Relaxed structures: WSi2N4 on MgAl2S4

In the stack, the two sheets are strained by up to about 3% to share a cell.

The stack (Al8Mg4N28S16Si14W7), relaxed in r2SCAN+rVV10:
77
Lattice="7.5092 0 0 -3.7546 6.5032 0 0 0 33.1583" pbc="T T F"
S 0 0 7.046
S 3.754 0 7.047
S -1.878 3.251 7.047
S 1.877 3.251 7.047
Al 0 2.167 7.972
Al 3.754 2.168 7.973
Al -1.878 5.419 7.972
Al 1.877 5.419 7.972
S 0 2.167 10.134
S 3.755 2.168 10.134
S -1.878 5.419 10.134
S 1.878 5.419 10.133
Mg 0 0 11.509
Mg 3.755 0 11.509
Mg -1.877 3.252 11.509
Mg 1.877 3.252 11.509
S 0 4.334 12.85
S 1.878 1.083 12.858
S 5.633 1.084 12.859
S 3.752 4.337 12.858
Al 1.88 1.081 15.014
Al 5.634 1.085 15.015
Al -0.001 4.333 15.006
Al 3.749 4.339 15.013
S 0.004 0.003 15.932
S 1.869 3.249 15.927
S -1.882 3.261 15.92
S 0.007 6.494 15.923
N 0.31 4.506 19.147
N 3.527 0.794 19.167
N 0.846 1.718 19.151
N 5.675 2.644 19.171
N 2.998 3.578 19.158
N -2.369 5.434 19.151
N 2.454 6.363 19.157
Si 1.918 0.48 19.672
Si -0.762 1.407 19.674
Si 4.066 2.339 19.68
Si 1.385 3.267 19.663
Si -1.298 4.195 19.67
Si 3.53 5.126 19.67
Si 0.845 6.055 19.67
N 1.917 0.479 21.401
N -0.761 1.406 21.402
N 4.064 2.339 21.406
N 1.383 3.267 21.396
N -1.298 4.197 21.4
N 3.53 5.125 21.4
N 0.846 6.053 21.4
W 0.31 0.169 22.676
W 5.137 1.099 22.675
W 2.454 2.028 22.674
W -0.226 2.957 22.672
W 4.602 3.886 22.675
W 1.919 4.815 22.672
W -0.763 5.744 22.675
N 1.919 0.48 23.948
N -0.763 1.409 23.948
N 4.064 2.338 23.949
N 1.382 3.268 23.947
N -1.298 4.195 23.947
N 3.528 5.124 23.948
N 0.847 6.053 23.948
Si 1.918 0.48 25.679
Si -0.763 1.409 25.679
Si 4.064 2.337 25.679
Si 1.383 3.267 25.677
Si -1.299 4.195 25.678
Si 3.528 5.124 25.679
Si 0.846 6.054 25.678
N 3.527 0.789 26.194
N 0.846 1.719 26.194
N 5.673 2.647 26.194
N 2.991 3.576 26.194
N 0.31 4.505 26.193
N -2.372 5.434 26.194
N 2.455 6.364 26.194
